Relaxed structures from a DFT study of the reaction Si2Cl6(g) + H* → SiCl3* + SiHCl3(g) (exchange with a surface group; the two bonds swap partners) at a surface Ge atom next to Si on H-covered Si(001)-2×1

They can include metastable forms, forms that only their symmetry keeps from distorting, and reference structures, such as a clean host or a free molecule. Many lattices were held, and may come from another functional. Learned potentials proposed many of the starting structures, and made any amorphous part.

A slab (1 Ge, 48 H and 111 Si atoms), relaxed in r2SCAN+rVV10 with the first 64 atoms held:
160
Lattice="15.3748 0 0 0 15.3748 0 0 0 27.5" pbc="T T F"
H 1.922 0.789 6
H 5.766 0.789 6
H 9.609 0.789 6
H 13.453 0.789 6
H 1.922 3.055 6
H 5.766 3.055 6
H 9.609 3.055 6
H 13.453 3.055 6
H 1.922 4.633 6
H 5.766 4.633 6
H 9.609 4.633 6
H 13.453 4.633 6
H 1.922 6.899 6
H 5.766 6.899 6
H 9.609 6.899 6
H 13.453 6.899 6
H 1.922 8.476 6
H 5.766 8.476 6
H 9.609 8.476 6
H 13.453 8.476 6
H 1.922 10.742 6
H 5.766 10.742 6
H 9.609 10.742 6
H 13.453 10.742 6
H 1.922 12.32 6
H 5.766 12.32 6
H 9.609 12.32 6
H 13.453 12.32 6
H 1.922 14.586 6
H 5.766 14.586 6
H 9.609 14.586 6
H 13.453 14.586 6
Si 1.922 1.922 6.968
Si 5.766 1.922 6.968
Si 9.609 1.922 6.968
Si 13.453 1.922 6.968
Si 1.922 5.766 6.968
Si 5.766 5.766 6.968
Si 9.609 5.766 6.968
Si 13.453 5.766 6.968
Si 1.922 9.609 6.968
Si 5.766 9.609 6.968
Si 9.609 9.609 6.968
Si 13.453 9.609 6.968
Si 1.922 13.453 6.968
Si 5.766 13.453 6.968
Si 9.609 13.453 6.968
Si 13.453 13.453 6.968
Si 0 1.922 8.327
Si 3.844 1.922 8.327
Si 7.687 1.922 8.327
Si 11.531 1.922 8.327
Si 0 5.766 8.327
Si 3.844 5.766 8.327
Si 7.687 5.766 8.327
Si 11.531 5.766 8.327
Si 0 9.609 8.327
Si 3.844 9.609 8.327
Si 7.687 9.609 8.327
Si 11.531 9.609 8.327
Si 0 13.453 8.327
Si 3.844 13.453 8.327
Si 7.687 13.453 8.327
Si 11.531 13.453 8.327
Si 3.876 0 9.682
Si 7.655 0 9.682
Si 11.564 0 9.682
Si 15.342 0 9.683
Si 3.876 3.843 9.681
Si 7.655 3.844 9.683
Si 11.564 3.843 9.682
Si 15.342 3.843 9.682
Si 3.876 7.687 9.684
Si 7.654 7.687 9.683
Si 11.562 7.687 9.684
Si 15.341 7.687 9.683
Si 3.876 11.532 9.681
Si 7.656 11.531 9.683
Si 11.564 11.531 9.682
Si 15.342 11.531 9.682
Si 1.922 0 10.955
Si 9.61 0 10.953
Si 1.922 3.843 10.954
Si 9.61 3.844 10.955
Si 1.921 7.688 10.955
Si 9.607 7.687 10.958
Si 1.922 11.532 10.954
Si 9.611 11.531 10.955
Si 5.765 0 11.122
Si 13.453 0 11.123
Si 5.764 3.842 11.121
Si 13.453 3.843 11.122
Si 5.766 7.688 11.124
Si 13.452 7.687 11.124
Si 5.764 11.533 11.121
Si 13.453 11.531 11.122
Si 1.921 1.922 12.268
Si 9.609 1.921 12.268
Si 1.92 5.765 12.268
Si 9.608 5.764 12.271
Si 1.921 9.61 12.268
Si 9.608 9.611 12.271
Si 1.921 13.453 12.268
Si 9.609 13.454 12.267
Si 5.764 1.921 12.523
Si 13.452 1.922 12.523
Si 5.762 5.763 12.522
Si 13.452 5.764 12.523
Si 5.762 9.612 12.522
Si 13.452 9.611 12.523
Si 5.764 13.454 12.523
Si 13.452 13.453 12.523
Si 0.109 1.922 13.761
Si 3.733 1.922 13.761
Si 7.796 1.916 13.76
Si 11.42 1.921 13.762
Si 7.792 5.742 13.757
Si 0.109 5.765 13.761
Si 3.732 5.765 13.761
Si 11.422 5.762 13.764
Si 0.109 9.61 13.761
Si 3.732 9.61 13.761
Si 7.792 9.633 13.756
Si 11.422 9.612 13.764
Si 0.109 13.453 13.762
Si 3.733 13.453 13.762
Si 7.796 13.458 13.759
Si 11.421 13.453 13.761
Si 0.717 0 14.979
Si 3.125 0 14.98
Si 8.405 -0.001 14.979
Si 10.812 -0.001 14.98
Si 0.717 3.844 14.979
Si 3.125 3.843 14.979
Si 8.403 3.831 14.981
Si 10.811 3.841 14.981
Si 0.717 7.687 14.979
Si 3.124 7.688 14.978
Ge 8.398 7.687 15.011
Si 10.844 7.687 14.986
Si 0.717 11.531 14.979
Si 3.125 11.531 14.979
Si 8.403 11.543 14.98
Si 10.81 11.534 14.981
H 0.183 0 16.373
H 3.659 0.001 16.374
H 7.869 -0.002 16.373
H 11.346 0 16.373
H 0.183 3.843 16.373
H 3.659 3.844 16.373
H 7.867 3.834 16.374
H 11.345 3.84 16.375
H 0.183 7.687 16.373
H 3.659 7.688 16.372
H 7.846 7.687 16.447
H 11.386 7.688 16.377
H 0.183 11.53 16.373
H 3.659 11.531 16.373
H 7.867 11.54 16.373
H 11.345 11.535 16.375

A slab (6 Cl, 1 Ge, 48 H and 113 Si atoms), relaxed in r2SCAN+rVV10 with the first 64 atoms held:
168
Lattice="15.3748 0 0 0 15.3748 0 0 0 27.5" pbc="T T F"
H 1.922 0.789 6
H 5.766 0.789 6
H 9.609 0.789 6
H 13.453 0.789 6
H 1.922 3.055 6
H 5.766 3.055 6
H 9.609 3.055 6
H 13.453 3.055 6
H 1.922 4.633 6
H 5.766 4.633 6
H 9.609 4.633 6
H 13.453 4.633 6
H 1.922 6.899 6
H 5.766 6.899 6
H 9.609 6.899 6
H 13.453 6.899 6
H 1.922 8.476 6
H 5.766 8.476 6
H 9.609 8.476 6
H 13.453 8.476 6
H 1.922 10.742 6
H 5.766 10.742 6
H 9.609 10.742 6
H 13.453 10.742 6
H 1.922 12.32 6
H 5.766 12.32 6
H 9.609 12.32 6
H 13.453 12.32 6
H 1.922 14.586 6
H 5.766 14.586 6
H 9.609 14.586 6
H 13.453 14.586 6
Si 1.922 1.922 6.968
Si 5.766 1.922 6.968
Si 9.609 1.922 6.968
Si 13.453 1.922 6.968
Si 1.922 5.766 6.968
Si 5.766 5.766 6.968
Si 9.609 5.766 6.968
Si 13.453 5.766 6.968
Si 1.922 9.609 6.968
Si 5.766 9.609 6.968
Si 9.609 9.609 6.968
Si 13.453 9.609 6.968
Si 1.922 13.453 6.968
Si 5.766 13.453 6.968
Si 9.609 13.453 6.968
Si 13.453 13.453 6.968
Si 0 1.922 8.327
Si 3.844 1.922 8.327
Si 7.687 1.922 8.327
Si 11.531 1.922 8.327
Si 0 5.766 8.327
Si 3.844 5.766 8.327
Si 7.687 5.766 8.327
Si 11.531 5.766 8.327
Si 0 9.609 8.327
Si 3.844 9.609 8.327
Si 7.687 9.609 8.327
Si 11.531 9.609 8.327
Si 0 13.453 8.327
Si 3.844 13.453 8.327
Si 7.687 13.453 8.327
Si 11.531 13.453 8.327
Si 3.875 0 9.682
Si 7.654 0 9.682
Si 11.565 0 9.681
Si 15.342 0 9.683
Si 3.875 3.843 9.683
Si 7.653 3.844 9.684
Si 11.563 3.843 9.681
Si 15.343 3.843 9.681
Si 3.876 7.687 9.684
Si 7.654 7.687 9.684
Si 11.561 7.687 9.684
Si 15.342 7.687 9.683
Si 3.876 11.531 9.683
Si 7.653 11.531 9.684
Si 11.563 11.532 9.681
Si 15.343 11.532 9.681
Si 1.921 0 10.956
Si 9.61 0 10.951
Si 1.921 3.844 10.955
Si 9.609 3.841 10.954
Si 1.921 7.688 10.957
Si 9.607 7.688 10.959
Si 1.922 11.531 10.955
Si 9.61 11.534 10.954
Si 5.764 0 11.122
Si 13.453 0 11.123
Si 5.763 3.843 11.125
Si 13.453 3.84 11.118
Si 5.765 7.687 11.127
Si 13.451 7.688 11.122
Si 5.763 11.531 11.125
Si 13.453 11.535 11.118
Si 1.921 1.922 12.27
Si 9.61 1.919 12.267
Si 1.92 5.764 12.27
Si 9.611 5.761 12.27
Si 1.921 9.611 12.27
Si 9.612 9.614 12.27
Si 1.921 13.453 12.27
Si 9.61 13.456 12.267
Si 5.763 1.921 12.523
Si 13.452 1.921 12.525
Si 5.758 5.765 12.528
Si 13.454 5.759 12.516
Si 5.758 9.609 12.528
Si 13.454 9.616 12.516
Si 5.763 13.454 12.523
Si 13.453 13.454 12.524
Si 0.109 1.922 13.763
Si 3.733 1.922 13.764
Si 7.796 1.916 13.757
Si 11.42 1.92 13.762
Si 7.793 5.736 13.756
Si 0.104 5.761 13.757
Si 3.728 5.767 13.771
Si 11.429 5.755 13.759
Si 0.104 9.614 13.757
Si 3.728 9.608 13.772
Si 7.793 9.64 13.756
Si 11.43 9.62 13.759
Si 0.109 13.453 13.763
Si 3.733 13.453 13.764
Si 7.797 13.459 13.757
Si 11.42 13.455 13.762
Si 0.717 0 14.982
Si 3.125 0 14.982
Si 8.403 0 14.98
Si 10.81 0 14.982
Si 0.715 3.844 14.982
Si 3.123 3.842 14.985
Si 8.404 3.827 14.984
Si 10.811 3.839 14.984
Si 0.695 7.687 14.971
Si 3.097 7.688 14.981
Ge 8.44 7.688 14.973
Si 10.882 7.687 14.977
Si 0.715 11.532 14.982
Si 3.123 11.533 14.985
Si 8.405 11.548 14.984
Si 10.812 11.537 14.984
H 0.183 0 16.375
H 3.659 0.001 16.376
H 7.865 -0.001 16.373
H 11.344 0 16.376
H 0.179 3.845 16.375
H 3.652 3.838 16.38
H 7.864 3.814 16.374
H 11.349 3.834 16.377
H 0.162 7.687 16.365
H 3.584 7.688 16.386
H 7.89 7.689 16.407
H 11.429 7.687 16.362
H 0.179 11.529 16.375
H 3.652 11.537 16.381
H 11.351 11.544 16.376
H 7.866 11.561 16.374
Cl 5.809 6.022 17.585
Cl 5.807 9.382 17.567
Cl 9.552 6.032 18.324
Cl 9.552 9.381 18.292
Si 6.349 7.708 18.596
Si 8.663 7.714 19.053
Cl 5.343 7.716 20.364
Cl 8.925 7.735 21.071

A slab (6 Cl, 1 Ge, 48 H and 113 Si atoms), relaxed in r2SCAN+rVV10 with the first 64 atoms held:
168
Lattice="15.3748 0 0 0 15.3748 0 0 0 27.5" pbc="T T F"
H 1.922 0.789 6
H 5.766 0.789 6
H 9.609 0.789 6
H 13.453 0.789 6
H 1.922 3.055 6
H 5.766 3.055 6
H 9.609 3.055 6
H 13.453 3.055 6
H 1.922 4.633 6
H 5.766 4.633 6
H 9.609 4.633 6
H 13.453 4.633 6
H 1.922 6.899 6
H 5.766 6.899 6
H 9.609 6.899 6
H 13.453 6.899 6
H 1.922 8.476 6
H 5.766 8.476 6
H 9.609 8.476 6
H 13.453 8.476 6
H 1.922 10.742 6
H 5.766 10.742 6
H 9.609 10.742 6
H 13.453 10.742 6
H 1.922 12.32 6
H 5.766 12.32 6
H 9.609 12.32 6
H 13.453 12.32 6
H 1.922 14.586 6
H 5.766 14.586 6
H 9.609 14.586 6
H 13.453 14.586 6
Si 1.922 1.922 6.968
Si 5.766 1.922 6.968
Si 9.609 1.922 6.968
Si 13.453 1.922 6.968
Si 1.922 5.766 6.968
Si 5.766 5.766 6.968
Si 9.609 5.766 6.968
Si 13.453 5.766 6.968
Si 1.922 9.609 6.968
Si 5.766 9.609 6.968
Si 9.609 9.609 6.968
Si 13.453 9.609 6.968
Si 1.922 13.453 6.968
Si 5.766 13.453 6.968
Si 9.609 13.453 6.968
Si 13.453 13.453 6.968
Si 0 1.922 8.327
Si 3.844 1.922 8.327
Si 7.687 1.922 8.327
Si 11.531 1.922 8.327
Si 0 5.766 8.327
Si 3.844 5.766 8.327
Si 7.687 5.766 8.327
Si 11.531 5.766 8.327
Si 0 9.609 8.327
Si 3.844 9.609 8.327
Si 7.687 9.609 8.327
Si 11.531 9.609 8.327
Si 0 13.453 8.327
Si 3.844 13.453 8.327
Si 7.687 13.453 8.327
Si 11.531 13.453 8.327
Si 3.876 0 9.681
Si 7.653 -0.001 9.679
Si 11.568 0 9.679
Si 15.345 0 9.681
Si 3.874 3.844 9.683
Si 7.655 3.845 9.685
Si 11.564 3.844 9.683
Si 15.342 3.845 9.684
Si 3.875 7.687 9.685
Si 7.654 7.687 9.685
Si 11.563 7.687 9.685
Si 15.343 7.687 9.685
Si 3.875 11.531 9.682
Si 7.654 11.531 9.683
Si 11.567 11.532 9.68
Si 15.344 11.53 9.683
Si 9.613 11.536 10.949
Si 9.61 15.372 10.943
Si 1.923 -0.001 10.955
Si 1.921 3.844 10.958
Si 9.611 3.846 10.957
Si 1.922 7.686 10.961
Si 9.608 7.686 10.959
Si 1.923 11.529 10.957
Si 5.765 -0.001 11.12
Si 13.457 -0.001 11.118
Si 5.763 3.841 11.123
Si 13.452 3.845 11.124
Si 5.766 7.688 11.127
Si 13.453 7.685 11.126
Si 5.763 11.533 11.122
Si 13.454 11.532 11.122
Si 1.923 1.921 12.269
Si 9.609 1.915 12.256
Si 1.919 5.764 12.276
Si 9.614 5.766 12.282
Si 1.926 9.609 12.275
Si 9.613 9.615 12.263
Si 1.924 13.452 12.269
Si 9.614 13.457 12.263
Si 5.764 1.918 12.521
Si 13.46 1.919 12.518
Si 5.755 5.763 12.525
Si 13.452 5.764 12.53
Si 5.754 9.613 12.526
Si 13.455 9.61 12.522
Si 5.765 13.454 12.523
Si 13.458 13.455 12.521
Si 7.799 1.911 13.749
Si 11.423 1.91 13.74
Si 7.794 9.653 13.739
Si 0.113 1.92 13.763
Si 3.735 1.92 13.763
Si 7.786 5.728 13.755
Si 0.105 5.76 13.771
Si 3.73 5.764 13.772
Si 11.427 5.764 13.784
Si 0.109 9.611 13.761
Si 3.732 9.606 13.78
Si 11.423 9.619 13.76
Si 0.112 13.453 13.762
Si 3.735 13.452 13.764
Si 7.801 13.461 13.752
Si 11.427 13.459 13.756
Si 0.72 -0.001 14.982
Si 3.128 -0.001 14.981
Si 8.409 0 14.977
Si 10.816 0.002 14.977
Si 0.721 3.837 14.986
Si 3.128 3.84 14.986
Si 8.411 3.818 14.979
Si 10.814 3.821 14.963
Si 0.708 7.688 14.978
Si 3.11 7.681 14.99
Ge 8.392 7.694 14.983
Si 10.842 7.7 14.995
Si 0.717 11.532 14.982
Si 3.124 11.534 14.987
Si 10.82 11.542 14.976
Si 8.418 11.554 14.978
H 11.356 0.011 16.368
H 0.196 3.824 16.382
H 3.662 3.836 16.38
H 7.899 3.793 16.378
H 11.35 3.755 16.35
H 0.182 7.7 16.374
H 3.602 7.665 16.394
H 11.344 7.739 16.397
H 0.18 11.532 16.375
H 3.65 11.546 16.383
H 11.353 11.543 16.37
H 7.903 11.571 16.375
H 0.185 15.373 16.375
H 3.663 15.373 16.375
H 7.868 15.373 16.368
Si 7.318 7.813 17.094
Cl 5.978 9.369 17.128
Cl 6.238 6.114 17.485
Cl 13.409 5.723 17.646
H 10.53 5.692 17.862
Cl 8.628 8.108 18.638
Si 11.697 5.427 18.708
Cl 11.638 3.509 19.365
Cl 11.684 6.691 20.294

A slab (6 Cl, 1 Ge, 48 H and 113 Si atoms), relaxed in r2SCAN+rVV10 with the first 64 atoms held:
168
Lattice="15.3748 0 0 0 15.3748 0 0 0 27.5" pbc="T T F"
H 1.922 0.789 6
H 5.766 0.789 6
H 9.609 0.789 6
H 13.453 0.789 6
H 1.922 3.055 6
H 5.766 3.055 6
H 9.609 3.055 6
H 13.453 3.055 6
H 1.922 4.633 6
H 5.766 4.633 6
H 9.609 4.633 6
H 13.453 4.633 6
H 1.922 6.899 6
H 5.766 6.899 6
H 9.609 6.899 6
H 13.453 6.899 6
H 1.922 8.476 6
H 5.766 8.476 6
H 9.609 8.476 6
H 13.453 8.476 6
H 1.922 10.742 6
H 5.766 10.742 6
H 9.609 10.742 6
H 13.453 10.742 6
H 1.922 12.32 6
H 5.766 12.32 6
H 9.609 12.32 6
H 13.453 12.32 6
H 1.922 14.586 6
H 5.766 14.586 6
H 9.609 14.586 6
H 13.453 14.586 6
Si 1.922 1.922 6.968
Si 5.766 1.922 6.968
Si 9.609 1.922 6.968
Si 13.453 1.922 6.968
Si 1.922 5.766 6.968
Si 5.766 5.766 6.968
Si 9.609 5.766 6.968
Si 13.453 5.766 6.968
Si 1.922 9.609 6.968
Si 5.766 9.609 6.968
Si 9.609 9.609 6.968
Si 13.453 9.609 6.968
Si 1.922 13.453 6.968
Si 5.766 13.453 6.968
Si 9.609 13.453 6.968
Si 13.453 13.453 6.968
Si 0 1.922 8.327
Si 3.844 1.922 8.327
Si 7.687 1.922 8.327
Si 11.531 1.922 8.327
Si 0 5.766 8.327
Si 3.844 5.766 8.327
Si 7.687 5.766 8.327
Si 11.531 5.766 8.327
Si 0 9.609 8.327
Si 3.844 9.609 8.327
Si 7.687 9.609 8.327
Si 11.531 9.609 8.327
Si 0 13.453 8.327
Si 3.844 13.453 8.327
Si 7.687 13.453 8.327
Si 11.531 13.453 8.327
Si 3.877 0 9.682
Si 7.655 0 9.683
Si 11.565 0 9.682
Si 15.342 0 9.683
Si 3.876 3.843 9.681
Si 7.654 3.844 9.683
Si 11.564 3.843 9.68
Si 15.344 3.843 9.681
Si 3.877 7.687 9.685
Si 7.653 7.687 9.685
Si 11.56 7.687 9.685
Si 15.342 7.687 9.684
Si 3.877 11.531 9.682
Si 7.655 11.531 9.683
Si 11.565 11.532 9.679
Si 15.344 11.532 9.681
Si 1.922 0 10.955
Si 9.611 0.001 10.953
Si 1.923 3.844 10.955
Si 9.611 3.842 10.953
Si 1.922 7.687 10.957
Si 9.605 7.687 10.96
Si 1.923 11.531 10.954
Si 9.612 11.532 10.952
Si 5.765 0 11.123
Si 13.453 0 11.122
Si 5.764 3.843 11.123
Si 13.454 3.84 11.117
Si 5.766 7.687 11.129
Si 13.451 7.687 11.122
Si 5.764 11.531 11.123
Si 13.454 11.536 11.116
Si 1.922 1.922 12.268
Si 9.61 1.921 12.268
Si 1.922 5.764 12.27
Si 9.608 5.76 12.27
Si 1.922 9.611 12.27
Si 9.607 9.614 12.27
Si 1.922 13.453 12.268
Si 9.611 13.454 12.266
Si 5.765 1.921 12.524
Si 13.453 1.922 12.523
Si 5.76 5.763 12.527
Si 13.453 5.759 12.515
Si 5.759 9.612 12.528
Si 13.453 9.616 12.514
Si 5.765 13.453 12.523
Si 13.454 13.453 12.522
Si 0.11 1.921 13.761
Si 3.733 1.922 13.763
Si 7.798 1.917 13.76
Si 11.422 1.921 13.762
Si 7.792 5.734 13.758
Si 0.104 5.761 13.756
Si 3.73 5.766 13.771
Si 11.427 5.757 13.756
Si 0.104 9.614 13.755
Si 3.73 9.609 13.771
Si 7.791 9.642 13.758
Si 11.427 9.617 13.755
Si 0.11 13.453 13.76
Si 3.733 13.453 13.761
Si 7.799 13.459 13.757
Si 11.423 13.453 13.76
Si 0.718 0 14.979
Si 3.125 0 14.98
Si 8.407 -0.001 14.979
Si 10.814 -0.001 14.979
Si 0.715 3.843 14.98
Si 3.123 3.841 14.984
Si 8.406 3.828 14.988
Si 10.814 3.841 14.984
Si 0.698 7.687 14.968
Si 3.1 7.688 14.979
Ge 8.427 7.689 14.978
Si 10.87 7.688 14.973
Si 0.715 11.531 14.979
Si 3.122 11.535 14.982
Si 8.407 11.549 14.986
Si 10.815 11.533 14.982
H 0.183 -0.001 16.372
H 3.659 -0.001 16.374
H 11.349 0 16.373
H 0.178 3.843 16.372
H 3.655 3.835 16.38
H 7.87 3.821 16.38
H 11.352 3.841 16.376
H 0.165 7.687 16.362
H 3.585 7.689 16.386
H 7.887 7.689 16.415
H 11.418 7.688 16.359
H 0.178 11.531 16.372
H 3.651 11.546 16.377
H 11.354 11.535 16.374
H 7.869 11.561 16.377
H 7.87 15.371 16.372
Cl 5.782 9.421 17.576
Cl 5.776 6.073 17.65
Cl 9.507 9.424 18.343
Cl 9.492 6.083 18.43
Si 6.297 7.769 18.65
Si 8.606 7.776 19.132
Cl 5.262 7.811 20.401
Cl 8.851 7.83 21.15

A slab (6 Cl, 1 Ge, 48 H and 113 Si atoms), relaxed in r2SCAN+rVV10 with the first 64 atoms held:
168
Lattice="15.3748 0 0 0 15.3748 0 0 0 27.5" pbc="T T F"
H 1.922 0.789 6
H 5.766 0.789 6
H 9.609 0.789 6
H 13.453 0.789 6
H 1.922 3.055 6
H 5.766 3.055 6
H 9.609 3.055 6
H 13.453 3.055 6
H 1.922 4.633 6
H 5.766 4.633 6
H 9.609 4.633 6
H 13.453 4.633 6
H 1.922 6.899 6
H 5.766 6.899 6
H 9.609 6.899 6
H 13.453 6.899 6
H 1.922 8.476 6
H 5.766 8.476 6
H 9.609 8.476 6
H 13.453 8.476 6
H 1.922 10.742 6
H 5.766 10.742 6
H 9.609 10.742 6
H 13.453 10.742 6
H 1.922 12.32 6
H 5.766 12.32 6
H 9.609 12.32 6
H 13.453 12.32 6
H 1.922 14.586 6
H 5.766 14.586 6
H 9.609 14.586 6
H 13.453 14.586 6
Si 1.922 1.922 6.968
Si 5.766 1.922 6.968
Si 9.609 1.922 6.968
Si 13.453 1.922 6.968
Si 1.922 5.766 6.968
Si 5.766 5.766 6.968
Si 9.609 5.766 6.968
Si 13.453 5.766 6.968
Si 1.922 9.609 6.968
Si 5.766 9.609 6.968
Si 9.609 9.609 6.968
Si 13.453 9.609 6.968
Si 1.922 13.453 6.968
Si 5.766 13.453 6.968
Si 9.609 13.453 6.968
Si 13.453 13.453 6.968
Si 0 1.922 8.327
Si 3.844 1.922 8.327
Si 7.687 1.922 8.327
Si 11.531 1.922 8.327
Si 0 5.766 8.327
Si 3.844 5.766 8.327
Si 7.687 5.766 8.327
Si 11.531 5.766 8.327
Si 0 9.609 8.327
Si 3.844 9.609 8.327
Si 7.687 9.609 8.327
Si 11.531 9.609 8.327
Si 0 13.453 8.327
Si 3.844 13.453 8.327
Si 7.687 13.453 8.327
Si 11.531 13.453 8.327
Si 3.877 0 9.681
Si 7.654 0 9.682
Si 11.564 0 9.68
Si 15.342 0 9.68
Si 3.877 3.844 9.682
Si 7.655 3.844 9.684
Si 11.564 3.843 9.681
Si 15.343 3.843 9.681
Si 3.878 7.687 9.686
Si 7.653 7.687 9.685
Si 11.56 7.687 9.685
Si 15.343 7.688 9.684
Si 3.877 11.531 9.682
Si 7.655 11.53 9.684
Si 11.564 11.531 9.681
Si 15.343 11.531 9.682
Si 1.921 -0.001 10.951
Si 9.611 0.001 10.951
Si 1.922 3.844 10.954
Si 9.611 3.844 10.956
Si 1.923 7.687 10.957
Si 9.605 7.687 10.961
Si 1.923 11.53 10.955
Si 9.611 11.53 10.955
Si 5.765 0 11.122
Si 13.453 0 11.119
Si 5.765 3.843 11.123
Si 13.454 3.842 11.119
Si 5.766 7.687 11.13
Si 13.452 7.687 11.121
Si 5.765 11.531 11.123
Si 13.454 11.532 11.119
Si 1.92 1.92 12.264
Si 9.61 1.92 12.266
Si 1.922 5.764 12.271
Si 9.606 5.763 12.275
Si 1.923 9.61 12.271
Si 9.606 9.611 12.274
Si 1.921 13.453 12.266
Si 9.611 13.455 12.264
Si 5.765 1.921 12.523
Si 13.453 1.92 12.519
Si 5.764 5.761 12.529
Si 13.453 5.763 12.518
Si 5.762 9.612 12.53
Si 13.453 9.612 12.518
Si 5.765 13.453 12.522
Si 13.453 13.454 12.519
Si 0.108 1.919 13.756
Si 3.731 1.918 13.756
Si 7.799 1.915 13.758
Si 11.423 1.92 13.758
Si 7.793 5.739 13.767
Si 0.106 5.764 13.759
Si 3.732 5.762 13.769
Si 11.426 5.761 13.761
Si 0.106 9.61 13.759
Si 3.732 9.611 13.771
Si 7.793 9.633 13.766
Si 11.426 9.612 13.76
Si 0.108 13.454 13.758
Si 3.732 13.453 13.759
Si 7.799 13.46 13.755
Si 11.423 13.454 13.757
Si 0.717 0 14.977
Si 3.124 -0.001 14.978
Si 8.408 -0.001 14.978
Si 10.815 -0.001 14.977
Si 0.711 3.841 14.974
Si 3.116 3.835 14.977
Si 8.412 3.826 14.983
Si 10.818 3.839 14.978
Si 0.711 7.687 14.976
Si 3.116 7.686 14.979
Ge 8.41 7.686 15.013
Si 10.854 7.687 14.984
Si 0.711 11.533 14.976
Si 3.117 11.537 14.982
Si 8.413 11.55 14.979
Si 10.819 11.534 14.978
H 0.181 0 16.371
H 3.659 0.001 16.371
H 11.35 0.001 16.371
H 0.179 3.839 16.369
H 3.635 3.812 16.374
H 7.891 3.811 16.381
H 11.353 3.836 16.372
H 0.178 7.686 16.371
H 3.635 7.682 16.376
H 11.395 7.687 16.375
H 0.176 11.534 16.37
H 11.351 11.537 16.372
H 3.635 11.556 16.38
H 7.89 11.57 16.376
H 7.871 15.371 16.37
H 7.878 7.686 16.452
Cl 5.659 5.611 17.61
Cl 5.839 9.727 17.57
Si 6.227 6.616 19.283
Cl 8.254 6.751 19.347
Cl 3.261 8.594 19.334
Si 5.286 8.745 19.262
Cl 5.565 5.623 20.928
Cl 5.95 9.778 20.882

A slab (3 Cl, 1 Ge, 47 H and 112 Si atoms), relaxed in r2SCAN+rVV10 with the first 64 atoms held:
163
Lattice="15.3748 0 0 0 15.3748 0 0 0 27.5" pbc="T T F"
H 1.922 0.789 6
H 5.766 0.789 6
H 9.609 0.789 6
H 13.453 0.789 6
H 1.922 3.055 6
H 5.766 3.055 6
H 9.609 3.055 6
H 13.453 3.055 6
H 1.922 4.633 6
H 5.766 4.633 6
H 9.609 4.633 6
H 13.453 4.633 6
H 1.922 6.899 6
H 5.766 6.899 6
H 9.609 6.899 6
H 13.453 6.899 6
H 1.922 8.476 6
H 5.766 8.476 6
H 9.609 8.476 6
H 13.453 8.476 6
H 1.922 10.742 6
H 5.766 10.742 6
H 9.609 10.742 6
H 13.453 10.742 6
H 1.922 12.32 6
H 5.766 12.32 6
H 9.609 12.32 6
H 13.453 12.32 6
H 1.922 14.586 6
H 5.766 14.586 6
H 9.609 14.586 6
H 13.453 14.586 6
Si 1.922 1.922 6.968
Si 5.766 1.922 6.968
Si 9.609 1.922 6.968
Si 13.453 1.922 6.968
Si 1.922 5.766 6.968
Si 5.766 5.766 6.968
Si 9.609 5.766 6.968
Si 13.453 5.766 6.968
Si 1.922 9.609 6.968
Si 5.766 9.609 6.968
Si 9.609 9.609 6.968
Si 13.453 9.609 6.968
Si 1.922 13.453 6.968
Si 5.766 13.453 6.968
Si 9.609 13.453 6.968
Si 13.453 13.453 6.968
Si 0 1.922 8.327
Si 3.844 1.922 8.327
Si 7.687 1.922 8.327
Si 11.531 1.922 8.327
Si 0 5.766 8.327
Si 3.844 5.766 8.327
Si 7.687 5.766 8.327
Si 11.531 5.766 8.327
Si 0 9.609 8.327
Si 3.844 9.609 8.327
Si 7.687 9.609 8.327
Si 11.531 9.609 8.327
Si 0 13.453 8.327
Si 3.844 13.453 8.327
Si 7.687 13.453 8.327
Si 11.531 13.453 8.327
Si 3.876 0 9.682
Si 7.654 -0.001 9.682
Si 11.567 0.001 9.68
Si 15.344 0 9.682
Si 3.875 3.844 9.68
Si 7.654 3.844 9.684
Si 11.562 3.844 9.681
Si 15.342 3.844 9.682
Si 3.874 7.687 9.686
Si 7.651 7.687 9.684
Si 11.56 7.687 9.685
Si 15.342 7.688 9.684
Si 3.876 11.531 9.681
Si 7.655 11.53 9.685
Si 11.566 11.533 9.679
Si 15.344 11.531 9.683
Si 9.612 0 10.948
Si 1.922 3.845 10.954
Si 9.61 3.843 10.955
Si 1.921 7.687 10.957
Si 9.604 7.685 10.958
Si 1.923 11.53 10.957
Si 9.613 11.533 10.952
Si 1.923 15.373 10.955
Si 5.764 -0.001 11.122
Si 13.455 0 11.119
Si 5.763 3.841 11.122
Si 13.451 3.842 11.12
Si 5.764 7.687 11.129
Si 13.45 7.687 11.123
Si 5.763 11.531 11.123
Si 13.453 11.533 11.12
Si 1.923 1.922 12.266
Si 9.613 1.919 12.264
Si 1.918 5.764 12.27
Si 9.604 5.764 12.274
Si 1.923 9.608 12.274
Si 9.61 9.611 12.265
Si 1.923 13.451 12.27
Si 9.615 13.456 12.262
Si 5.763 1.92 12.522
Si 13.457 1.921 12.519
Si 5.753 5.761 12.526
Si 13.447 5.762 12.52
Si 5.753 9.611 12.529
Si 13.452 9.611 12.518
Si 5.763 13.451 12.523
Si 13.456 13.454 12.518
Si 7.792 9.65 13.745
Si 0.11 1.921 13.759
Si 3.732 1.921 13.762
Si 7.799 1.911 13.751
Si 11.424 1.919 13.756
Si 7.784 5.728 13.756
Si 0.102 5.761 13.758
Si 3.725 5.765 13.769
Si 11.419 5.76 13.766
Si 0.104 9.611 13.757
Si 3.729 9.604 13.781
Si 11.421 9.613 13.76
Si 3.733 13.449 13.765
Si 0.111 13.453 13.76
Si 7.801 13.459 13.751
Si 11.427 13.456 13.754
Si 0.716 0 14.979
Si 3.124 -0.001 14.979
Si 10.816 -0.001 14.977
Si 0.716 3.843 14.981
Si 3.124 3.841 14.986
Si 8.409 3.818 14.981
Si 10.814 3.835 14.978
Si 0.701 7.685 14.972
Si 3.105 7.68 14.991
Ge 8.398 7.692 14.987
Si 10.849 7.688 14.991
Si 0.714 11.531 14.98
Si 3.12 11.531 14.989
Si 10.821 11.537 14.975
Si 8.418 11.554 14.978
Si 8.408 15.372 14.975
H 0.181 0 16.372
H 11.354 0.003 16.368
H 0.178 3.842 16.373
H 3.659 3.842 16.378
H 7.888 3.789 16.375
H 11.345 3.832 16.373
H 0.163 7.684 16.364
H 3.601 7.661 16.393
H 11.367 7.693 16.389
H 0.175 11.531 16.372
H 3.649 11.541 16.384
H 11.354 11.533 16.369
H 7.898 11.577 16.374
H 3.658 15.373 16.373
H 7.867 15.37 16.366
Si 7.347 7.781 17.112
Cl 6.019 9.346 17.182
Cl 6.254 6.086 17.49
Cl 8.684 8.026 18.639
